Relaxed structures: P63mc ZnO(10-10) on P21/c BaO2H2(001)

6 cells of ZnO(10-10) on 2 of BaO2H2(001), with [1-210] along [100]; the film is strained by +3.6% and −0.2% in the plane and −2.2% along its normal. The learned potential PET-MAD placed the film on the substrate, for up to three pairs of terminations. DFT then relaxed up to 6 Å on each side of the interface, with the rest of the substrate held and the rest of the film rigid, and the same atoms of each slab alone.

The interface (32 Ba, 64 H, 160 O and 96 Zn atoms), relaxed in r2SCAN+rVV10:
352
Lattice="6.6983 0 0 0 15.5805 0 0 0 53.76" pbc="T T F"
Ba 0.296 3.865 7.437
Ba 0.296 11.655 7.437
H 3.626 4.012 7.607
H 3.626 11.802 7.607
O 2.831 3.449 7.704
H 2.412 5.718 7.7
O 2.831 11.239 7.704
H 2.412 13.508 7.7
O 5.083 5.296 7.895
O 5.083 13.086 7.895
O 5.992 1.445 7.995
O 5.992 9.235 7.995
Ba 3.433 0.975 8.068
Ba 3.433 8.765 8.068
O 1.814 6.317 8.167
O 1.814 14.107 8.167
H 0.137 1.226 8.424
H 4.5 5.841 8.444
H 0.137 9.016 8.424
H 4.5 13.631 8.444
H 3.015 6.612 9.345
H 3.015 14.402 9.345
H 5.286 2.004 9.768
H 5.286 9.794 9.768
O 1.494 1.167 9.917
O 3.842 6.791 9.863
Ba 6.557 6.752 9.935
O 1.494 8.957 9.917
Ba 6.557 14.542 9.935
O 3.842 14.582 9.863
H 1.089 2.044 10.015
H 1.089 9.835 10.015
H 6.119 3.701 10.078
O 0.354 3.96 10.103
H 6.119 11.491 10.078
O 0.354 11.75 10.103
O 4.639 2.253 10.45
O 4.639 10.044 10.45
Ba 2.958 4.277 10.604
Ba 2.958 12.068 10.604
Ba 3.236 0.403 11.985
Ba 3.236 8.193 11.985
O 1.503 6.209 12.142
O 1.503 13.999 12.142
O 5.846 0.046 12.498
H 5.089 6.041 12.492
H 0.059 7.479 12.521
O 5.846 7.836 12.498
H 5.089 13.831 12.492
H 0.059 15.27 12.521
Ba 6.333 2.765 12.634
O 4.71 5.148 12.619
Ba 6.333 10.555 12.634
O 4.71 12.938 12.619
O 2.302 2.829 12.841
H 0.907 5.743 12.754
O 2.302 10.619 12.841
H 0.907 13.533 12.754
H 3.117 2.742 13.395
H 3.117 10.532 13.395
H 6.002 5.048 13.819
H 6.002 12.838 13.819
O 0.118 4.962 14.373
O 0.118 12.752 14.373
H 1.514 2.047 14.46
H 1.514 9.838 14.46
O 4.409 2.642 14.595
Ba 2.786 5.025 14.58
O 4.409 10.432 14.595
Ba 2.786 12.815 14.58
H 2.362 0.311 14.693
H 4.03 1.75 14.722
O 3.273 7.744 14.716
H 2.362 8.101 14.693
H 4.03 9.54 14.722
O 3.273 15.535 14.716
O 0.907 1.574 15.061
O 0.907 9.364 15.061
Ba 5.877 7.395 15.283
Ba 5.877 15.186 15.283
Ba 6.188 3.5 16.553
Ba 6.188 11.291 16.553
O 4.459 5.469 16.775
O 4.459 13.259 16.775
O 2.094 3.849 17.12
H 3.004 4.206 17.143
H 1.336 5.645 17.114
O 2.094 11.639 17.12
H 3.004 11.996 17.143
H 1.336 13.435 17.114
O 0.957 6.537 17.242
O 0.957 14.328 17.242
Ba 2.58 1.13 17.256
Ba 2.58 8.92 17.256
H 3.852 5.943 17.377
H 3.852 13.733 17.377
O 5.248 1.067 17.463
O 5.248 8.857 17.463
H 6.063 1.153 18.018
H 6.063 8.943 18.018
H 2.249 6.637 18.442
H 2.249 14.428 18.442
O 3.064 6.724 18.996
O 3.064 14.514 18.996
H 4.46 1.848 19.082
H 4.46 9.638 19.082
O 0.657 1.253 19.217
Ba 5.732 6.66 19.203
O 0.657 9.043 19.217
Ba 5.732 14.451 19.203
H 0.278 2.146 19.345
H 5.308 3.584 19.316
O 6.219 3.941 19.339
H 0.278 9.936 19.345
H 5.308 11.374 19.316
O 6.219 11.731 19.339
O 3.837 2.318 19.666
O 3.876 10.137 19.683
Ba 2.15 12.067 19.837
Ba 2.109 4.279 19.932
Ba 2.469 0.432 21.155
Ba 2.434 8.184 21.231
O 0.563 6.323 21.404
O 0.688 13.969 21.464
H 5.915 7.66 21.643
H 6.051 15.493 21.631
O 5.116 0.17 21.689
O 4.101 13.009 21.733
H 6.586 13.499 21.73
H 4.401 13.935 21.722
O 3.832 5.056 21.785
O 5.066 8.108 21.832
Ba 5.516 10.767 21.931
O 1.545 2.772 22.039
H 4.341 5.85 21.992
O 1.498 10.769 21.952
Ba 5.512 2.962 22.06
H 0.337 5.709 22.119
H 1.452 10.123 22.709
H 1.256 2.334 22.865
Ba 2.096 12.747 23.598
O 1.311 8.764 23.659
O 6.432 4.882 23.794
O 2.534 15.353 23.789
H 3.318 1.338 23.989
Ba 2.45 4.418 24.058
H 1.181 0.941 24.198
Ba 5.855 7.333 24.214
O 0.422 1.552 24.315
O 3.957 2.018 24.29
H 2.618 7.607 24.267
Ba 5.403 15.057 24.275
O 6.394 12.256 24.424
O 3.247 6.898 24.533
H 1.262 9.159 24.545
H 5.518 11.819 24.566
H 6.477 4.467 24.683
O 3.916 11.274 24.7
H 2.604 15.233 24.75
H 3.804 10.39 25.123
Zn 0.363 2.016 26.249
Zn 3.732 2.086 26.278
O 3.727 14.284 26.32
O 0.347 3.975 26.374
O 3.622 4.033 26.433
O 0.299 9.053 26.423
Zn 3.729 12.325 26.444
Zn 0.225 12.452 26.379
O 0.299 14.406 26.397
Zn 3.527 7.243 26.465
O 3.67 9.169 26.458
O 5.374 1.336 27.119
O 2.064 1.359 27.11
Zn 0.351 7.295 27.108
O 1.938 11.777 27.128
Zn 5.346 4.523 27.153
O 5.287 6.552 27.183
Zn 1.977 9.789 27.173
Zn 5.343 9.756 27.231
Zn 2.023 14.941 27.151
Zn 1.963 4.481 27.334
O 5.369 11.725 27.32
O 2.002 6.476 27.402
Zn 5.343 14.935 27.353
Zn 2.006 1.895 29.026
Zn 5.361 1.942 29.026
Zn 1.977 12.358 29.045
O 5.348 3.926 29.078
Zn 5.271 7.131 29.146
O 1.98 9.132 29.106
O 5.338 9.101 29.142
O 2.006 14.339 29.072
O 1.98 3.872 29.19
Zn 5.343 12.339 29.174
O 5.342 14.315 29.188
Zn 2.029 7.167 29.27
O 0.326 1.332 29.926
O 3.69 1.342 29.927
O 0.286 6.516 29.938
O 3.633 11.725 29.941
Zn 0.298 4.51 29.966
Zn 3.681 4.462 29.953
O 3.672 6.461 29.994
Zn 0.312 9.741 29.969
Zn 3.657 9.749 29.958
O 0.341 11.719 29.956
Zn 0.35 14.935 29.97
Zn 3.648 14.944 29.98
Zn 0.316 1.932 31.829
Zn 3.665 1.932 31.829
O 0.317 3.922 31.844
O 3.666 3.922 31.844
Zn 0.316 7.125 31.829
Zn 3.665 7.125 31.829
O 0.317 9.115 31.844
O 3.666 9.115 31.844
Zn 0.316 12.319 31.829
Zn 3.665 12.319 31.829
O 0.317 14.309 31.844
O 3.666 14.309 31.844
O 1.991 1.325 32.688
O 5.34 1.325 32.688
Zn 1.991 4.529 32.701
Zn 5.34 4.529 32.701
O 1.991 6.519 32.688
O 5.34 6.519 32.688
Zn 1.991 9.722 32.701
Zn 5.34 9.722 32.701
O 1.991 11.712 32.688
O 5.34 11.712 32.688
Zn 1.991 14.916 32.701
Zn 5.34 14.916 32.701
Zn 1.991 1.932 34.568
Zn 5.34 1.932 34.568
O 1.991 3.922 34.582
O 5.34 3.922 34.582
Zn 1.991 7.125 34.568
Zn 5.34 7.125 34.568
O 1.991 9.115 34.582
O 5.34 9.115 34.582
Zn 1.991 12.319 34.568
Zn 5.34 12.319 34.568
O 1.991 14.309 34.582
O 5.34 14.309 34.582
O 0.317 1.325 35.426
O 3.666 1.325 35.426
Zn 0.317 4.529 35.44
Zn 3.666 4.529 35.44
O 0.317 6.519 35.426
O 3.666 6.519 35.426
Zn 0.317 9.722 35.44
Zn 3.666 9.722 35.44
O 0.317 11.712 35.426
O 3.666 11.712 35.426
Zn 0.317 14.916 35.44
Zn 3.666 14.916 35.44
Zn 0.316 1.932 37.306
Zn 3.665 1.932 37.306
O 0.317 3.922 37.321
O 3.666 3.922 37.321
Zn 0.316 7.125 37.306
Zn 3.665 7.125 37.306
O 0.317 9.115 37.321
O 3.666 9.115 37.321
Zn 0.316 12.319 37.306
Zn 3.665 12.319 37.306
O 0.317 14.309 37.321
O 3.666 14.309 37.321
O 1.991 1.325 38.165
O 5.34 1.325 38.165
Zn 1.991 4.529 38.178
Zn 5.34 4.529 38.178
O 1.991 6.519 38.165
O 5.34 6.519 38.165
Zn 1.991 9.722 38.178
Zn 5.34 9.722 38.178
O 1.991 11.712 38.165
O 5.34 11.712 38.165
Zn 1.991 14.916 38.178
Zn 5.34 14.916 38.178
Zn 1.991 1.932 40.045
Zn 5.34 1.932 40.045
Zn 1.991 7.125 40.045
Zn 5.34 7.125 40.045
Zn 1.991 12.319 40.045
Zn 5.34 12.319 40.045
O 1.991 3.922 40.059
O 5.34 3.922 40.059
O 1.991 9.115 40.059
O 5.34 9.115 40.059
O 1.991 14.309 40.059
O 5.34 14.309 40.059
O 0.317 1.325 40.903
O 3.666 1.325 40.903
Zn 0.317 4.529 40.916
Zn 3.666 4.529 40.916
O 0.317 6.519 40.903
O 3.666 6.519 40.903
Zn 0.317 9.722 40.916
Zn 3.666 9.722 40.916
O 0.317 11.712 40.903
O 3.666 11.712 40.903
Zn 0.317 14.916 40.916
Zn 3.666 14.916 40.916
Zn 0.316 1.918 42.799
Zn 3.665 1.918 42.799
O 0.318 3.91 42.792
O 3.667 3.91 42.792
Zn 0.316 7.112 42.799
Zn 3.665 7.112 42.799
O 0.318 9.104 42.792
O 3.667 9.104 42.792
Zn 0.316 12.305 42.799
Zn 3.665 12.305 42.799
O 0.318 14.297 42.792
O 3.667 14.297 42.792
O 1.991 1.323 43.63
O 5.34 1.323 43.63
Zn 1.992 4.546 43.587
Zn 5.341 4.546 43.587
O 1.991 6.516 43.63
O 5.34 6.516 43.63
Zn 1.992 9.74 43.587
Zn 5.341 9.74 43.587
O 1.991 11.71 43.63
O 5.34 11.71 43.63
Zn 1.992 14.933 43.587
Zn 5.341 14.933 43.587
O 1.988 3.917 45.515
O 5.337 3.917 45.515
O 1.988 9.11 45.515
O 5.337 9.11 45.515
O 1.988 14.304 45.515
O 5.337 14.304 45.515
Zn 1.989 1.933 45.602
Zn 5.338 1.933 45.602
Zn 1.989 7.127 45.602
Zn 5.338 7.127 45.602
Zn 1.989 12.32 45.602
Zn 5.338 12.32 45.602
Zn 0.314 4.695 46.037
Zn 3.663 4.695 46.037
Zn 0.314 9.888 46.037
Zn 3.663 9.888 46.037
Zn 0.314 15.082 46.037
Zn 3.663 15.082 46.037
O 0.314 1.337 46.303
O 3.663 1.337 46.303
O 0.314 6.53 46.303
O 3.663 6.53 46.303
O 0.314 11.724 46.303
O 3.663 11.724 46.303

The strained slab of P63mc ZnO(10-10) alone (96 O and 96 Zn atoms), relaxed in r2SCAN+rVV10:
192
Lattice="6.6983 0 0 0 15.5805 0 0 0 33.6" pbc="T T F"
O 0.323 3.88 6.871
O 3.672 3.88 6.871
O 0.322 9.073 6.871
O 3.672 9.073 6.871
O 0.323 14.267 6.871
O 3.672 14.267 6.871
Zn 0.323 2.044 7.137
Zn 3.672 2.044 7.136
Zn 0.323 7.237 7.136
Zn 3.672 7.237 7.136
Zn 0.323 12.431 7.136
Zn 3.672 12.431 7.136
Zn 1.998 4.478 7.572
Zn 5.347 4.478 7.573
Zn 1.997 9.671 7.572
Zn 5.347 9.671 7.573
Zn 1.998 14.864 7.573
Zn 5.347 14.865 7.573
O 1.998 1.267 7.659
O 5.347 1.268 7.66
O 1.998 6.461 7.659
O 5.347 6.461 7.659
O 1.998 11.654 7.659
O 5.347 11.654 7.659
O 1.999 3.867 9.541
O 5.348 3.867 9.541
O 1.999 9.06 9.541
O 5.348 9.06 9.542
O 1.999 14.254 9.542
O 5.348 14.254 9.541
Zn 1.998 1.897 9.586
Zn 5.347 1.897 9.587
Zn 1.998 7.091 9.587
Zn 5.347 7.091 9.587
Zn 1.998 12.284 9.586
Zn 5.347 12.284 9.587
O 0.324 1.261 10.382
O 3.673 1.261 10.382
Zn 0.324 4.463 10.374
Zn 3.673 4.462 10.374
O 0.324 6.455 10.382
O 3.673 6.455 10.382
Zn 0.324 9.656 10.374
Zn 3.673 9.656 10.374
O 0.324 11.648 10.382
O 3.673 11.648 10.382
Zn 0.324 14.85 10.374
Zn 3.673 14.85 10.374
Zn 0.324 1.879 12.256
Zn 3.673 1.879 12.256
O 0.324 3.869 12.271
O 3.673 3.869 12.271
Zn 0.324 7.072 12.256
Zn 3.673 7.072 12.256
O 0.324 9.063 12.271
O 3.673 9.063 12.271
Zn 0.324 12.266 12.256
Zn 3.673 12.266 12.256
O 0.324 14.256 12.271
O 3.673 14.256 12.271
O 1.999 1.272 13.114
O 5.348 1.272 13.114
Zn 1.999 4.476 13.128
Zn 5.348 4.476 13.128
O 1.999 6.466 13.114
O 5.348 6.466 13.114
Zn 1.999 9.67 13.128
Zn 5.348 9.67 13.128
O 1.999 11.659 13.114
O 5.348 11.659 13.114
Zn 1.999 14.863 13.128
Zn 5.348 14.863 13.128
Zn 1.998 1.879 14.994
Zn 5.348 1.879 14.994
O 1.999 3.869 15.009
O 5.348 3.869 15.009
Zn 1.998 7.072 14.994
Zn 5.348 7.072 14.994
O 1.999 9.063 15.009
O 5.348 9.063 15.009
Zn 1.998 12.266 14.994
Zn 5.348 12.266 14.994
O 1.999 14.256 15.009
O 5.348 14.256 15.009
O 0.324 1.272 15.853
O 3.673 1.272 15.853
Zn 0.324 4.476 15.866
Zn 3.673 4.476 15.866
O 0.324 6.466 15.853
O 3.673 6.466 15.853
Zn 0.324 9.67 15.866
Zn 3.673 9.67 15.866
O 0.324 11.659 15.853
O 3.673 11.659 15.853
Zn 0.324 14.863 15.866
Zn 3.673 14.863 15.866
Zn 0.324 1.879 17.733
Zn 3.673 1.879 17.733
O 0.324 3.869 17.747
O 3.673 3.869 17.747
Zn 0.324 7.072 17.733
Zn 3.673 7.072 17.733
O 0.324 9.063 17.747
O 3.673 9.063 17.747
Zn 0.324 12.266 17.733
Zn 3.673 12.266 17.733
O 0.324 14.256 17.747
O 3.673 14.256 17.747
O 1.999 1.272 18.591
O 5.348 1.272 18.591
Zn 1.999 4.476 18.605
Zn 5.348 4.476 18.605
O 1.999 6.466 18.591
O 5.348 6.466 18.591
Zn 1.999 9.67 18.605
Zn 5.348 9.67 18.605
O 1.999 11.659 18.591
O 5.348 11.659 18.591
Zn 1.999 14.863 18.605
Zn 5.348 14.863 18.605
Zn 1.998 1.879 20.471
Zn 5.348 1.879 20.471
O 1.999 3.869 20.486
O 5.348 3.869 20.486
Zn 1.998 7.072 20.471
Zn 5.348 7.072 20.471
O 1.999 9.063 20.486
O 5.348 9.063 20.486
Zn 1.998 12.266 20.471
Zn 5.348 12.266 20.471
O 1.999 14.256 20.486
O 5.348 14.256 20.486
O 0.324 1.272 21.329
O 3.673 1.272 21.329
Zn 0.324 4.476 21.343
Zn 3.673 4.476 21.343
O 0.324 6.466 21.329
O 3.673 6.466 21.329
Zn 0.324 9.67 21.343
Zn 3.673 9.67 21.343
O 0.324 11.659 21.329
O 3.673 11.659 21.329
Zn 0.324 14.863 21.343
Zn 3.673 14.863 21.343
Zn 0.324 1.865 23.226
Zn 3.673 1.865 23.226
O 0.325 3.857 23.218
O 3.674 3.857 23.218
Zn 0.324 7.059 23.226
Zn 3.673 7.059 23.226
O 0.325 9.051 23.218
O 3.674 9.051 23.218
Zn 0.324 12.252 23.226
Zn 3.673 12.252 23.226
O 0.325 14.244 23.218
O 3.674 14.244 23.218
Zn 2 4.494 24.013
Zn 5.349 4.494 24.013
Zn 2 9.687 24.013
Zn 5.349 9.687 24.013
Zn 2 14.88 24.013
Zn 5.349 14.88 24.013
O 1.999 1.27 24.056
O 5.348 1.27 24.056
O 1.999 6.463 24.056
O 5.348 6.463 24.056
O 1.999 11.657 24.056
O 5.348 11.657 24.056
O 1.996 3.864 25.942
O 5.345 3.864 25.942
O 1.996 9.057 25.942
O 5.345 9.057 25.942
O 1.996 14.251 25.942
O 5.345 14.251 25.942
Zn 1.996 1.881 26.028
Zn 5.345 1.881 26.028
Zn 1.996 7.074 26.028
Zn 5.345 7.074 26.028
Zn 1.996 12.268 26.028
Zn 5.345 12.268 26.028
Zn 0.321 4.642 26.463
Zn 3.671 4.642 26.463
Zn 0.321 9.836 26.463
Zn 3.671 9.836 26.463
Zn 0.321 15.029 26.463
Zn 3.671 15.029 26.463
O 0.322 1.284 26.729
O 3.671 1.284 26.729
O 0.322 6.478 26.729
O 3.671 6.478 26.729
O 0.322 11.671 26.729
O 3.671 11.671 26.729
